Relaxed structures: P63/mmc V2AlC(0001) on P63mc GaN(11-20)

4 cells of V2AlC(0001) on 1 of GaN(11-20), with [1-100] along [0001]; the film is strained by +3.9% and −4.3% in the plane and +0.2% along its normal. The learned potential PET-MAD placed the film on the substrate, for up to three pairs of terminations. DFT then relaxed up to 6 Å on each side of the interface, with the rest of the substrate held and the rest of the film rigid, and the same atoms of each slab alone.

The interface (8 Al, 8 C, 24 Ga, 24 N and 16 V atoms), relaxed in r2SCAN+rVV10:
80
Lattice="5.1828 0 0 0 5.512 0 0 0 44.8" pbc="T T F"
N 3.25 0.934 7.237
N 0.658 4.575 7.238
Ga 5.057 0.725 7.466
Ga 2.465 4.783 7.464
N 0.642 1.835 8.825
Ga 2.592 1.857 8.786
N 3.233 3.675 8.824
Ga 5.181 3.653 8.786
N 3.223 0.927 10.414
Ga 5.177 0.911 10.442
N 0.632 4.583 10.414
Ga 2.586 4.6 10.442
N 0.639 1.837 12.009
Ga 2.591 1.837 12.009
Ga 0 3.675 12.009
N 3.23 3.675 12.009
Ga 0 0.919 13.6
N 3.23 0.919 13.6
N 0.639 4.593 13.6
Ga 2.591 4.593 13.6
N 0.639 1.837 15.191
Ga 2.591 1.837 15.191
Ga 0 3.675 15.191
N 3.23 3.675 15.191
Ga 0 0.919 16.782
N 3.23 0.919 16.782
N 0.639 4.593 16.782
Ga 2.591 4.593 16.782
N 0.639 1.837 18.373
Ga 2.591 1.837 18.373
Ga 0 3.675 18.373
N 3.23 3.675 18.373
N 3.233 0.907 19.945
N 0.641 4.606 19.945
Ga 5.182 0.926 19.97
Ga 2.591 4.587 19.969
Ga 2.586 1.822 21.517
Ga 5.176 3.692 21.518
N 0.639 1.864 21.568
N 3.23 3.65 21.568
N 3.246 0.854 23.049
N 0.654 4.661 23.048
Ga 0.007 0.997 23.2
Ga 2.599 4.518 23.2
Ga 2.614 1.577 24.678
Ga 0.022 3.939 24.678
N 0.557 1.902 24.918
N 3.148 3.615 24.919
V 4.109 2.128 26.513
V 1.518 3.392 26.513
V 1.3 0.753 26.616
V 3.892 4.766 26.615
C 4.807 0.68 27.693
C 2.273 2.055 27.707
C 4.864 3.464 27.708
C 2.216 4.839 27.693
V 3.137 0.695 28.787
V 0.525 2.066 28.824
V 3.116 3.454 28.823
V 0.546 4.825 28.787
Al 1.456 0.693 30.966
Al 4.047 2.071 30.966
Al 1.456 3.449 30.966
Al 4.047 4.827 30.966
V 3.145 0.693 33.118
V 0.554 2.071 33.118
V 3.145 3.449 33.118
V 0.554 4.827 33.118
C 4.864 0.693 34.253
C 2.273 2.071 34.253
C 4.864 3.449 34.253
C 2.273 4.827 34.253
V 1.399 0.692 35.376
V 3.991 2.071 35.376
V 1.399 3.449 35.376
V 3.991 4.827 35.376
Al 3.098 0.695 37.582
Al 0.506 2.073 37.582
Al 3.098 3.451 37.582
Al 0.506 4.829 37.582

The strained slab of P63/mmc V2AlC(0001) alone (8 Al, 8 C and 16 V atoms), relaxed in r2SCAN+rVV10:
32
Lattice="5.1828 0 0 0 5.512 0 0 0 24" pbc="T T F"
V 1.327 0.693 6.505
V 3.919 2.071 6.505
V 1.327 3.449 6.505
V 3.919 4.827 6.505
C 4.81 0.693 7.556
C 2.219 2.071 7.556
C 4.81 3.449 7.556
C 2.219 4.827 7.556
V 3.097 0.694 8.712
V 0.505 2.071 8.712
V 3.097 3.45 8.712
V 0.505 4.827 8.712
Al 1.421 0.693 10.876
Al 4.013 2.071 10.876
Al 1.421 3.449 10.876
Al 4.013 4.827 10.876
V 3.111 0.693 13.028
V 0.52 2.071 13.028
V 3.111 3.449 13.028
V 0.52 4.827 13.028
C 4.83 0.693 14.164
C 2.239 2.071 14.164
C 4.83 3.449 14.164
C 2.239 4.827 14.164
V 1.365 0.693 15.287
V 3.957 2.071 15.287
V 1.365 3.449 15.287
V 3.957 4.827 15.287
Al 3.063 0.695 17.493
Al 0.472 2.073 17.493
Al 3.063 3.451 17.493
Al 0.472 4.829 17.493

The interface (8 Al, 8 C, 24 Ga, 24 N and 16 V atoms), relaxed in r2SCAN+rVV10:
80
Lattice="5.1828 0 0 0 5.512 0 0 0 44.8" pbc="T T F"
N 3.25 0.934 7.182
N 0.658 4.575 7.182
Ga 5.057 0.725 7.41
Ga 2.465 4.783 7.408
Ga 2.592 1.857 8.73
Ga 5.181 3.653 8.73
N 0.642 1.835 8.769
N 3.233 3.675 8.769
N 3.223 0.927 10.358
Ga 5.177 0.911 10.386
N 0.632 4.583 10.358
Ga 2.586 4.6 10.386
N 0.639 1.837 11.953
Ga 2.591 1.837 11.953
Ga 0 3.675 11.953
N 3.23 3.675 11.953
Ga 0 0.919 13.544
N 3.23 0.919 13.544
N 0.639 4.593 13.544
Ga 2.591 4.593 13.544
N 0.639 1.837 15.135
Ga 2.591 1.837 15.135
Ga 0 3.675 15.135
N 3.23 3.675 15.135
Ga 0 0.919 16.726
N 3.23 0.919 16.726
N 0.639 4.593 16.726
Ga 2.591 4.593 16.726
N 0.639 1.837 18.318
Ga 2.591 1.837 18.318
Ga 0 3.675 18.318
N 3.23 3.675 18.318
Ga 0.002 0.922 19.91
N 3.235 0.912 19.896
N 0.643 4.6 19.896
Ga 2.594 4.59 19.91
Ga 2.59 1.831 21.472
N 0.641 1.85 21.504
N 3.232 3.662 21.504
Ga 5.181 3.681 21.473
N 3.248 0.874 23.025
N 0.657 4.638 23.025
Ga 0.005 0.948 23.113
Ga 2.597 4.564 23.113
Ga 2.613 1.742 24.599
Ga 0.021 3.77 24.598
N 0.645 1.907 24.684
N 3.236 3.606 24.683
Al 0.575 1.952 26.598
Al 3.167 3.561 26.598
Al 3.159 0.754 26.818
Al 0.568 4.759 26.818
V 1.486 0.679 28.845
V 4.101 2.098 28.826
V 1.51 3.414 28.826
V 4.077 4.834 28.845
C 4.963 0.698 29.96
C 2.392 2.059 29.961
C 4.983 3.454 29.961
C 2.372 4.815 29.959
V 3.26 0.687 31.096
V 0.67 2.066 31.095
V 3.262 3.446 31.095
V 0.668 4.825 31.097
Al 1.595 0.688 33.243
Al 4.186 2.066 33.243
Al 1.595 3.444 33.243
Al 4.186 4.822 33.243
V 3.284 0.691 35.404
V 0.692 2.069 35.404
V 3.284 3.447 35.404
V 0.692 4.825 35.404
C 5.002 0.69 36.543
C 2.411 2.068 36.543
C 5.002 3.446 36.543
C 2.411 4.824 36.543
V 1.535 0.688 37.612
V 4.126 2.066 37.612
V 1.535 3.444 37.612
V 4.126 4.822 37.612

The strained slab of P63/mmc V2AlC(0001) alone (8 Al, 8 C and 16 V atoms), relaxed in r2SCAN+rVV10:
32
Lattice="5.1828 0 0 0 5.512 0 0 0 24" pbc="T T F"
Al 3.169 0.686 6.569
Al 0.578 2.064 6.569
Al 3.169 3.442 6.569
Al 0.578 4.82 6.569
V 1.468 0.686 8.72
V 4.059 2.064 8.721
V 1.468 3.442 8.721
V 4.059 4.82 8.721
C 4.947 0.686 9.851
C 2.356 2.064 9.851
C 4.947 3.442 9.851
C 2.356 4.82 9.851
V 3.238 0.686 10.982
V 0.646 2.064 10.982
V 3.238 3.442 10.982
V 0.646 4.82 10.982
Al 1.565 0.685 13.124
Al 4.157 2.063 13.124
Al 1.565 3.441 13.124
Al 4.157 4.819 13.124
V 3.254 0.687 15.284
V 0.663 2.065 15.284
V 3.254 3.443 15.284
V 0.663 4.821 15.284
C 4.973 0.687 16.424
C 2.381 2.065 16.424
C 4.973 3.443 16.424
C 2.381 4.821 16.424
V 1.505 0.684 17.493
V 4.096 2.062 17.493
V 1.505 3.44 17.493
V 4.096 4.818 17.493
